Relaxed structures from a DFT study of interstitial C near the interface of SiO2 on 4H-SiC(1-100)

They can include metastable forms and reference structures, such as a clean host or a free molecule. Learned potentials proposed many of the starting structures, and made any amorphous part.

A periodic cell (C81H4O69Si112), relaxed in r2SCAN:
266
Lattice="12.3112 0 0 0 10.0772 0 -0.1149 0.7693 25.09" pbc="T T T"
C 4.598 7.188 0.138
Si 7.614 5.164 0.171
Si 4.523 5.275 0.153
C 7.753 7.069 0.186
C 1.482 7.179 0.219
H 3.03 10.025 0.157
Si 10.728 5.139 0.321
Si 1.468 5.288 0.286
C 10.732 7.031 0.35
C 6.067 4.573 1.036
Si 6.155 7.77 1.037
Si 12.28 2.646 1.134
Si 6.088 2.689 1.124
Si 3.018 2.777 1.099
C 9.139 4.537 1.116
C 12.28 4.53 1.134
Si 3.048 7.757 1.112
C 6.16 9.653 1.145
Si 9.173 2.693 1.214
C 3.026 4.671 1.158
Si 9.206 7.756 1.179
Si 12.269 7.756 1.161
C 3.035 9.625 1.181
C 12.222 9.634 1.174
C 9.183 9.651 1.165
Si 1.488 0.188 2.02
Si 4.584 0.199 2.007
C 1.515 2.079 2.002
C 4.542 2.098 1.987
Si 7.656 0.187 2.078
Si 10.713 0.182 2.082
C 7.622 2.084 2.059
C 10.732 2.077 2.059
C 6.142 7.113 2.836
Si 3.031 5.245 2.92
Si 6.099 5.214 2.857
Si 9.165 5.209 2.902
Si 12.255 5.195 2.902
C 3.045 7.133 2.9
C 9.199 7.105 2.929
C 12.27 7.096 2.917
Si 1.496 2.695 3.784
Si 4.559 2.704 3.781
Si 7.639 2.703 3.822
Si 10.728 2.698 3.823
C 1.475 4.584 3.772
C 4.576 4.595 3.784
C 7.628 4.59 3.796
C 10.71 4.586 3.799
Si 1.498 7.741 3.796
Si 4.597 7.747 3.767
Si 7.659 7.733 3.793
Si 10.737 7.728 3.82
C 1.488 9.627 3.8
C 4.589 9.635 3.788
C 7.659 9.623 3.835
C 10.725 9.617 3.841
Si 3.038 0.168 4.68
Si 6.113 0.191 4.698
Si 9.193 0.178 4.727
Si 12.271 0.176 4.71
C 3.027 2.059 4.665
C 6.099 2.087 4.687
C 9.187 2.078 4.714
C 12.27 2.075 4.696
Si 1.451 5.216 5.524
Si 4.563 5.227 5.559
Si 7.643 5.225 5.578
Si 10.716 5.22 5.582
C 1.493 7.108 5.57
C 4.598 7.122 5.559
C 7.668 7.114 5.567
C 10.736 7.111 5.596
C 2.974 4.561 6.342
Si 3.019 2.671 6.432
Si 6.146 7.77 6.445
Si 6.102 2.687 6.47
Si 9.194 2.702 6.492
Si 12.264 2.697 6.473
C 6.088 4.591 6.496
C 9.185 4.594 6.484
C 12.247 4.588 6.476
Si 3.044 7.729 6.457
Si 9.203 7.74 6.486
Si 12.274 7.732 6.487
C 3.033 9.608 6.461
C 6.13 9.637 6.463
C 9.204 9.629 6.501
C 12.273 9.621 6.488
C 4.563 2.011 7.297
C 1.485 2.064 7.351
C 7.649 2.081 7.363
C 10.739 2.084 7.393
Si 1.503 10.242 7.369
Si 4.578 10.185 7.37
Si 7.663 10.262 7.377
Si 10.746 10.26 7.392
Si 2.861 5.196 8.068
Si 6.283 5.344 8.216
C 3.026 7.062 8.212
C 6.246 7.193 8.197
Si 9.228 5.23 8.273
Si 12.238 5.218 8.269
C -0.035 7.108 8.278
C 9.231 7.124 8.272
C 4.259 4.349 8.882
Si 4.533 2.538 9.065
Si 1.474 2.667 9.129
Si 7.653 2.704 9.137
C 1.453 4.56 9.14
C 7.692 4.592 9.142
Si 1.526 7.724 9.137
C 4.596 9.528 9.142
Si 10.749 2.706 9.187
C 10.731 4.597 9.211
Si 4.648 7.404 9.212
Si 10.748 7.749 9.181
Si 7.712 7.784 9.166
C 1.502 9.606 9.15
C 10.761 9.637 9.175
C 7.69 9.657 9.161
C 4.89 5.373 9.522
C 3.014 1.986 9.947
C 6.092 2.09 9.99
C 9.196 2.084 10.03
Si 3.071 10.16 10.022
Si 6.112 10.238 10.011
C -0.021 2.085 10.111
Si -0.015 10.259 10.086
Si 9.227 10.281 10.057
Si 1.543 5.246 10.913
Si 7.679 5.249 10.907
C 1.556 7.133 10.928
Si 10.756 5.26 11.017
C 7.698 7.153 10.961
C 10.74 7.152 10.992
C 4.697 7.213 11.156
Si 4.814 5.349 11.352
Si 3.067 2.701 11.628
Si 6.095 2.689 11.771
Si 9.241 2.69 11.801
C 3.096 4.6 11.779
C 9.177 4.568 11.804
Si 0 7.762 11.809
C 3.074 9.589 11.835
C 6.175 9.718 11.804
C 9.249 9.695 11.845
Si 0.006 2.76 11.928
C -0.004 4.653 11.918
Si 3.102 7.735 11.861
Si 9.211 7.821 11.888
Si 6.223 7.865 11.911
C 0.001 9.626 11.888
C 6.324 4.547 12.04
C 4.536 2.1 12.628
C 1.631 2.07 12.661
C 7.654 2.119 12.667
C 10.763 2.089 12.723
Si 1.575 10.247 12.705
Si 4.608 10.288 12.683
Si 7.695 10.34 12.699
Si 10.787 10.293 12.797
O 8.83 4.911 13.21
O 3.176 6.926 13.307
O -0.04 7.098 13.312
Si 2.95 5.324 13.51
O 6.448 7.518 13.527
O 9.031 7.563 13.525
Si 7.306 4.407 13.643
Si 0.073 5.497 13.619
H 10.686 2.481 13.747
O 2.131 2.531 13.971
O 7.435 2.788 13.962
H 4.641 9.823 14.086
Si 3.772 2.784 14.156
O 1.528 5.189 14.246
O 7.685 9.733 14.219
O 1.715 9.75 14.242
O 4.006 4.417 14.367
Si 7.731 8.104 14.378
O 10.842 9.825 14.369
O 11.349 5.096 14.79
O 6.786 5.092 14.978
O 4.211 2.088 15.52
Si 1.767 9.023 15.679
O 2.806 7.773 15.754
Si 11.21 9.421 15.899
O 7.707 7.806 15.966
O 0.25 8.52 15.974
Si 11.296 4.692 16.356
Si 6.121 5.187 16.448
O 5.085 6.438 16.425
O 10.997 3.103 16.454
O 9.986 8.696 16.63
O 11.547 0.633 16.79
Si 4.005 7.554 16.834
O 2.281 10.124 16.766
Si 4.184 2.864 16.944
O 5.474 3.81 16.996
O 10.057 5.451 17.049
O 2.937 3.889 17.077
O 0.408 4.955 17.131
O 4.631 9.057 17.113
Si 8.545 8.364 17.276
O 7.346 5.344 17.447
Si 11.693 2.051 17.468
O 0.927 2.455 17.71
Si 3.584 10.173 17.742
Si 1.512 3.963 17.82
O 4.15 1.602 17.968
O 7.781 9.646 17.969
Si 8.799 5.559 18.063
O 3.274 7.108 18.216
O 8.743 7.172 18.395
O 11.026 2.144 18.93
O 8.947 4.373 19.179
O 3.175 9.599 19.205
O 1.8 4.372 19.354
Si 8.024 10.217 19.503
Si 3.335 8.018 19.559
O 9.601 9.812 19.611
O 7.896 1.798 19.782
O 4.819 7.789 20.146
Si 8.578 3.25 20.327
O 11.695 8.159 20.324
Si 11.288 2.157 20.531
O 2.085 7.59 20.463
O 7.021 9.326 20.476
Si 10.681 9.378 20.73
Si 1.203 4.348 20.855
O 0.211 3.08 20.998
O 11.554 10.715 21.039
O 9.914 2.776 21.118
O 0.373 5.736 21.057
Si 0.605 7.341 21.056
Si 6.115 8.075 21.063
O 6.933 6.677 21.222
O 7.783 4.177 21.433
O 2.442 4.15 21.916
O 9.676 8.979 21.924
Si 7.797 5.649 22.147
O 9.237 6.429 22.329
O 5.496 8.339 22.528
O 0.606 7.902 22.558
Si 9.372 7.894 23.048
O 2.928 8.959 23.095
Si 2.742 4.506 23.466
Si 1.397 8.791 23.628
Si 4.465 8.926 23.601
O 4.092 5.416 23.732
O 7.304 5.471 23.696
O 0.762 10.305 23.671
O 4.949 10.494 23.726
O 7.633 0.895 23.843
O 10.479 0.864 23.872
O 1.454 5.419 23.877
O 7.996 8.242 23.886
H 10.649 5.491 24.001
O 10.649 8.127 24.025
Si 11.968 1.032 24.545
Si 6.159 1.115 24.541
O 2.852 3.257 24.541
Si 9.057 1.202 24.585
O -0.112 2.652 24.743
O 5.952 2.725 24.733
O 9.066 2.824 24.802

A periodic cell (C81H4O69Si112), relaxed in r2SCAN:
266
Lattice="12.3112 0 0 0 10.0772 0 -0.1149 0.7693 25.09" pbc="T T T"
Si 4.529 5.296 0.147
C 4.604 7.21 0.132
Si 7.622 5.183 0.166
C 7.759 7.089 0.18
C 1.489 7.201 0.214
H 3.036 10.052 0.154
Si 10.742 5.16 0.314
Si 1.476 5.31 0.283
C 10.739 7.053 0.342
C 6.074 4.595 1.03
Si 6.161 7.792 1.031
Si 6.095 2.711 1.121
Si 12.29 2.669 1.138
Si 3.026 2.801 1.102
C 9.152 4.559 1.105
C 12.29 4.553 1.136
Si 3.055 7.782 1.106
C 6.166 9.675 1.141
Si 9.182 2.715 1.212
C 3.033 4.695 1.154
Si 9.213 7.778 1.172
Si 12.275 7.779 1.154
C 3.042 9.65 1.177
C 9.19 9.673 1.162
C 12.231 9.657 1.173
Si 1.496 0.214 2.02
Si 4.592 0.224 2.004
C 1.526 2.105 2.009
C 4.55 2.122 1.989
Si 7.663 0.209 2.074
Si 10.721 0.204 2.081
C 7.63 2.106 2.057
C 10.74 2.099 2.06
Si 6.108 5.239 2.848
C 6.147 7.138 2.831
Si 9.179 5.232 2.889
Si 12.265 5.22 2.905
Si 3.038 5.272 2.914
C 9.206 7.128 2.921
C 12.275 7.121 2.91
C 3.051 7.16 2.894
Si 1.508 2.724 3.794
Si 4.568 2.734 3.783
Si 7.646 2.725 3.82
Si 10.737 2.721 3.824
C 1.487 4.612 3.778
C 4.583 4.625 3.773
C 7.645 4.612 3.772
C 10.719 4.609 3.798
Si 1.501 7.77 3.787
Si 4.602 7.774 3.762
Si 7.666 7.758 3.785
Si 10.743 7.75 3.816
C 7.664 9.647 3.833
C 10.732 9.64 3.841
C 1.497 9.658 3.8
C 4.595 9.663 3.787
Si 3.048 0.212 4.678
Si 6.118 0.217 4.697
Si 9.199 0.198 4.727
Si 12.279 0.201 4.71
C 3.044 2.102 4.684
C 6.103 2.108 4.691
C 9.194 2.098 4.714
C 12.28 2.099 4.699
Si 1.464 5.243 5.531
Si 7.665 5.247 5.545
Si 4.577 5.254 5.545
Si 10.724 5.241 5.583
C 1.493 7.141 5.557
C 7.671 7.139 5.557
C 10.739 7.131 5.591
C 4.596 7.153 5.559
C 2.997 4.596 6.364
C 6.125 4.606 6.42
Si 3.033 7.797 6.43
Si 6.148 7.8 6.441
Si 3.033 2.714 6.464
Si 6.117 2.718 6.474
Si 9.201 2.719 6.494
Si 12.273 2.72 6.476
C 9.19 4.611 6.48
C 12.258 4.611 6.476
Si 9.205 7.756 6.481
Si 12.274 7.754 6.484
C 9.208 9.646 6.501
C 12.279 9.643 6.489
C 3.046 9.673 6.457
C 6.128 9.674 6.468
C 1.494 2.091 7.356
C 4.58 2.11 7.375
C 7.658 2.095 7.368
C 10.748 2.1 7.394
Si 4.586 10.239 7.392
Si 1.505 10.273 7.372
Si 7.669 10.275 7.381
Si 10.75 10.276 7.394
Si 2.885 5.335 8.042
Si 6.228 5.359 8.108
C 2.946 7.202 8.176
C 6.251 7.207 8.186
Si 9.202 5.236 8.274
Si 12.251 5.231 8.271
C 9.225 7.126 8.265
C 12.259 7.123 8.274
C 4.507 5.366 8.847
Si 1.499 2.69 9.131
Si 7.654 2.7 9.147
C 1.511 4.589 9.124
C 7.616 4.604 9.132
Si 4.62 7.402 9.148
Si 1.483 7.772 9.137
C 4.601 9.531 9.145
Si 4.591 2.549 9.192
Si 10.755 2.715 9.189
C 10.725 4.604 9.208
Si 7.713 7.777 9.16
Si 10.737 7.753 9.18
C 1.489 9.64 9.157
C 7.701 9.643 9.16
C 10.762 9.645 9.177
C 4.681 4.331 9.72
C 3.021 1.981 9.968
C 6.15 2.011 10.037
C 9.204 2.086 10.031
Si 3.073 10.155 10.023
Si 6.129 10.195 10.023
C -0.01 2.106 10.113
Si -0.018 10.279 10.089
Si 9.227 10.279 10.059
Si 1.524 5.239 10.913
Si 7.661 5.235 10.912
C 1.546 7.124 10.917
Si 10.744 5.249 11.017
C 7.702 7.134 10.953
C 10.735 7.142 10.989
C 4.711 7.051 11.057
Si 4.751 5.188 11.361
Si 3.039 2.664 11.657
Si 6.114 2.647 11.802
Si 9.237 2.669 11.807
C 9.165 4.547 11.803
C 3.018 4.555 11.835
Si 3.128 7.671 11.812
Si -0.006 7.752 11.805
C 3.089 9.537 11.824
C 6.162 9.653 11.809
C 9.247 9.679 11.847
Si 0.004 2.746 11.937
C -0.017 4.643 11.925
Si 6.205 7.791 11.885
Si 9.206 7.805 11.885
C -0.003 9.616 11.883
C 6.322 4.513 12.067
C 4.53 2.072 12.638
C 1.617 2.023 12.682
C 7.66 2.079 12.693
C 10.76 2.075 12.726
Si 1.579 10.199 12.704
Si 4.606 10.25 12.686
Si 7.686 10.296 12.706
Si 10.785 10.279 12.8
O 8.833 4.889 13.212
O 3.208 6.897 13.28
O -0.051 7.094 13.31
Si 2.929 5.31 13.538
O 6.431 7.454 13.51
O 9.018 7.536 13.519
Si 0.061 5.495 13.626
Si 7.315 4.381 13.659
H 10.682 2.463 13.751
O 2.12 2.496 13.988
O 7.453 2.762 13.984
H 4.634 9.794 14.092
Si 3.762 2.757 14.169
O 1.72 9.697 14.236
O 7.659 9.684 14.221
O 1.51 5.209 14.281
O 3.986 4.392 14.383
Si 7.706 8.055 14.369
O 10.845 9.814 14.372
O 11.334 5.086 14.791
O 6.795 5.06 14.997
O 4.207 2.064 15.532
Si 1.764 8.986 15.68
O 2.8 7.733 15.758
Si 11.204 9.402 15.902
O 7.693 7.768 15.962
O 0.243 8.499 15.98
O 10.996 3.082 16.448
Si 11.289 4.673 16.355
O 5.082 6.407 16.431
Si 6.12 5.159 16.462
O 9.973 8.672 16.614
O 11.532 0.609 16.807
Si 4.001 7.523 16.839
O 2.278 10.094 16.76
Si 4.179 2.84 16.955
O 5.471 3.782 17.009
O 2.934 3.868 17.09
O 0.401 4.934 17.131
O 10.05 5.429 17.051
O 4.625 9.028 17.113
Si 8.534 8.342 17.265
Si 11.688 2.034 17.47
O 7.338 5.319 17.47
O 0.924 2.434 17.709
Si 3.577 10.146 17.74
Si 1.504 3.944 17.824
O 4.143 1.575 17.975
O 7.778 9.631 17.958
Si 8.796 5.543 18.069
O 3.272 7.08 18.222
O 8.737 7.159 18.391
O 11.025 2.15 18.933
O 8.955 4.364 19.19
O 3.164 9.574 19.202
O 1.782 4.36 19.358
Si 8.026 10.207 19.49
Si 3.333 7.995 19.561
O 9.604 9.805 19.596
O 7.897 1.79 19.777
O 4.82 7.776 20.144
Si 8.577 3.24 20.332
O 11.695 8.15 20.321
Si 11.287 2.152 20.534
O 2.087 7.568 20.47
O 7.023 9.319 20.465
Si 10.681 9.373 20.718
Si 1.195 4.345 20.863
O 0.205 3.076 21.013
O 11.559 10.707 21.028
O 9.91 2.76 21.126
O 0.364 5.732 21.07
Si 0.603 7.337 21.061
Si 6.116 8.071 21.058
O 6.934 6.675 21.221
O 7.786 4.174 21.438
O 2.44 4.155 21.919
O 9.672 8.984 21.912
Si 7.802 5.65 22.146
O 9.24 6.435 22.328
O 5.497 8.351 22.52
O 0.608 7.92 22.556
Si 9.371 7.904 23.041
O 2.934 8.979 23.088
Si 2.744 4.522 23.465
Si 1.403 8.811 23.622
Si 4.471 8.944 23.593
O 4.096 5.433 23.727
O 7.308 5.481 23.695
O 0.768 10.326 23.667
O 4.961 10.512 23.718
O 7.642 0.916 23.84
O 10.489 0.886 23.869
O 1.458 5.439 23.875
O 7.995 8.257 23.877
H 10.676 5.512 23.995
O 10.648 8.146 24.015
Si 6.167 1.135 24.536
Si 11.978 1.056 24.544
O 2.857 3.276 24.544
Si 9.066 1.223 24.582
O -0.101 2.675 24.747
O 5.957 2.745 24.73
O 9.074 2.845 24.8

A periodic cell (C81H4O69Si112, charge +1, net moment 1 μB), relaxed in r2SCAN:
266
Lattice="12.3112 0 0 0 10.0772 0 -0.1149 0.7693 25.09" pbc="T T T"
C 4.601 7.197 0.138
Si 7.617 5.173 0.17
Si 4.525 5.284 0.153
C 7.755 7.077 0.188
C 1.485 7.187 0.221
H 3.032 10.034 0.158
Si 10.735 5.148 0.323
Si 1.473 5.297 0.288
C 10.735 7.04 0.353
C 6.07 4.583 1.041
Si 6.158 7.78 1.033
Si 6.09 2.7 1.124
Si 12.284 2.655 1.134
Si 3.022 2.788 1.102
C 9.143 4.547 1.119
C 12.287 4.54 1.141
Si 3.051 7.767 1.107
C 6.162 9.663 1.146
Si 9.176 2.703 1.214
C 3.03 4.681 1.165
Si 9.208 7.766 1.178
Si 12.274 7.765 1.16
C 3.038 9.636 1.183
C 12.226 9.643 1.175
C 9.185 9.661 1.165
Si 1.49 0.198 2.017
Si 4.588 0.21 2.003
C 1.518 2.09 2.008
C 4.546 2.109 1.994
Si 7.659 0.198 2.073
Si 10.716 0.192 2.078
C 7.625 2.094 2.062
C 10.735 2.087 2.061
C 6.145 7.124 2.839
Si 6.103 5.225 2.856
Si 9.17 5.22 2.899
Si 12.261 5.205 2.906
Si 3.036 5.257 2.922
C 3.049 7.145 2.903
C 9.202 7.116 2.933
C 12.276 7.106 2.923
Si 1.497 2.706 3.785
Si 4.562 2.717 3.782
Si 7.643 2.715 3.82
Si 10.732 2.708 3.82
C 1.484 4.595 3.786
C 4.58 4.608 3.794
C 7.633 4.602 3.798
C 10.715 4.596 3.801
Si 7.661 7.746 3.79
Si 10.741 7.739 3.818
Si 1.504 7.752 3.797
Si 4.601 7.76 3.76
C 1.49 9.637 3.804
C 4.592 9.648 3.791
C 7.662 9.635 3.836
C 10.728 9.627 3.843
Si 3.038 0.18 4.673
Si 6.118 0.206 4.69
Si 9.197 0.19 4.723
Si 12.272 0.187 4.707
C 3.029 2.074 4.673
C 6.101 2.102 4.695
C 9.19 2.089 4.715
C 12.273 2.084 4.7
Si 1.456 5.227 5.534
Si 4.575 5.242 5.562
Si 7.654 5.236 5.572
Si 10.722 5.23 5.577
C 1.501 7.119 5.585
C 4.601 7.135 5.561
C 7.671 7.126 5.575
C 10.741 7.12 5.598
Si 3.013 2.686 6.432
C 2.989 4.582 6.373
Si 6.146 7.781 6.436
Si 6.112 2.709 6.471
Si 9.2 2.713 6.488
Si 12.262 2.705 6.471
C 6.099 4.614 6.505
C 9.194 4.605 6.485
C 12.252 4.596 6.48
Si 3.053 7.738 6.454
Si 12.275 7.743 6.487
Si 9.209 7.753 6.481
C 3.033 9.617 6.464
C 6.134 9.649 6.463
C 9.206 9.641 6.501
C 12.273 9.631 6.49
C 4.563 2.027 7.293
Si 4.579 10.215 7.331
C 1.486 2.072 7.356
C 7.651 2.095 7.364
C 10.74 2.092 7.397
Si 1.498 10.25 7.369
Si 7.669 10.277 7.371
Si 10.746 10.27 7.392
Si 2.858 5.221 8.092
Si 6.317 5.378 8.204
C 6.201 7.213 8.218
Si 9.246 5.24 8.268
Si 12.234 5.223 8.268
C -0.033 7.111 8.28
C 3.072 7.083 8.252
C 9.227 7.134 8.268
C 4.182 4.26 8.906
Si 4.497 2.455 9.075
Si 1.461 2.67 9.132
Si 7.654 2.718 9.132
C 1.451 4.57 9.145
C 7.718 4.61 9.142
C 4.591 9.6 9.133
Si 10.744 2.711 9.188
C 10.737 4.603 9.218
Si 1.517 7.725 9.151
Si 4.643 7.701 9.158
Si 7.715 7.792 9.165
Si 10.746 7.755 9.186
C 1.494 9.602 9.151
C 10.758 9.642 9.177
C 7.689 9.665 9.157
C 5.085 4.981 9.535
C 2.985 1.959 9.965
C 6.08 2.1 9.987
C 9.188 2.09 10.033
Si 3.034 10.163 10.042
Si 6.135 10.266 10.018
C -0.029 2.088 10.116
Si -0.024 10.261 10.092
Si 9.228 10.287 10.06
Si 1.528 5.239 10.921
Si 7.698 5.253 10.913
C 1.545 7.125 10.935
C 7.701 7.153 10.948
Si 10.758 5.259 11.027
C 4.691 7.165 11.003
C 10.734 7.152 10.995
Si 4.791 5.313 11.322
Si 3.057 2.687 11.639
Si 6.086 2.693 11.777
Si 9.237 2.688 11.808
C 3.09 4.587 11.767
C 9.179 4.565 11.816
Si 3.11 7.706 11.821
Si -0.01 7.763 11.819
C 3.08 9.561 11.833
C 6.161 9.701 11.788
C 9.243 9.697 11.847
Si 0.001 2.754 11.937
C -0.004 4.649 11.928
Si 6.216 7.843 11.869
Si 9.205 7.824 11.891
C -0.003 9.625 11.89
C 6.319 4.562 12.036
C 4.529 2.09 12.627
C 1.627 2.056 12.67
C 7.642 2.114 12.663
C 10.757 2.087 12.729
Si 1.573 10.228 12.716
Si 4.606 10.277 12.685
Si 7.684 10.33 12.698
Si 10.782 10.291 12.806
O 8.827 4.902 13.22
O 3.282 6.903 13.259
O -0.049 7.099 13.317
Si 2.977 5.317 13.505
O 6.41 7.501 13.486
O 8.995 7.552 13.517
Si 0.08 5.5 13.63
Si 7.299 4.41 13.652
H 10.682 2.478 13.754
O 2.125 2.533 13.972
O 7.408 2.787 13.953
H 4.644 9.81 14.085
Si 3.769 2.768 14.167
O 1.553 5.229 14.232
O 1.722 9.728 14.243
O 7.644 9.715 14.208
O 4.019 4.399 14.356
Si 7.688 8.085 14.369
O 10.836 9.818 14.369
O 11.366 5.08 14.795
O 6.773 5.096 14.977
O 4.208 2.067 15.522
O 2.8 7.748 15.741
Si 1.761 9 15.688
Si 11.198 9.405 15.904
O 7.672 7.795 15.955
O 0.24 8.505 15.966
O 11.001 3.085 16.45
Si 11.3 4.674 16.366
O 5.072 6.415 16.428
Si 6.115 5.171 16.457
O 9.962 8.674 16.603
O 11.532 0.613 16.801
Si 3.993 7.533 16.836
O 2.275 10.1 16.77
Si 4.184 2.842 16.952
O 5.475 3.786 16.987
O 10.058 5.435 17.047
O 2.937 3.867 17.077
O 0.414 4.936 17.133
O 4.622 9.035 17.106
Si 8.525 8.351 17.267
O 7.348 5.321 17.442
Si 11.691 2.034 17.474
O 0.928 2.434 17.706
Si 3.58 10.15 17.747
Si 1.513 3.941 17.827
O 4.15 1.579 17.969
O 7.775 9.638 17.96
Si 8.798 5.544 18.064
O 3.258 7.095 18.215
O 8.73 7.16 18.381
O 11.026 2.142 18.934
O 8.948 4.366 19.184
O 3.175 9.58 19.209
O 1.798 4.352 19.359
Si 8.022 10.209 19.497
Si 3.331 7.998 19.564
O 9.598 9.797 19.602
O 7.897 1.79 19.78
O 4.818 7.766 20.143
Si 8.577 3.241 20.331
O 11.691 8.146 20.327
Si 11.287 2.149 20.535
O 2.083 7.575 20.472
O 7.017 9.316 20.466
Si 10.677 9.368 20.724
Si 1.201 4.337 20.861
O 0.211 3.069 21.007
O 11.552 10.704 21.035
O 9.912 2.766 21.123
O 0.371 5.725 21.063
Si 0.6 7.33 21.06
Si 6.114 8.066 21.057
O 6.937 6.673 21.226
O 7.787 4.172 21.439
O 2.442 4.146 21.922
O 9.671 8.979 21.923
Si 7.799 5.645 22.15
O 9.238 6.427 22.343
O 5.494 8.343 22.522
O 0.603 7.899 22.562
Si 9.37 7.898 23.049
O 2.929 8.963 23.095
Si 2.744 4.508 23.467
Si 1.397 8.795 23.623
Si 4.467 8.932 23.593
O 4.094 5.419 23.737
O 7.302 5.472 23.701
O 0.764 10.31 23.671
O 4.951 10.5 23.727
O 7.635 0.905 23.843
O 10.482 0.874 23.872
O 1.458 5.423 23.883
O 7.995 8.251 23.89
H 10.662 5.494 24.005
O 10.646 8.136 24.029
Si 11.972 1.041 24.542
Si 6.16 1.124 24.536
O 2.856 3.263 24.549
Si 9.059 1.212 24.581
O -0.107 2.66 24.747
O 5.951 2.734 24.736
O 9.068 2.833 24.804
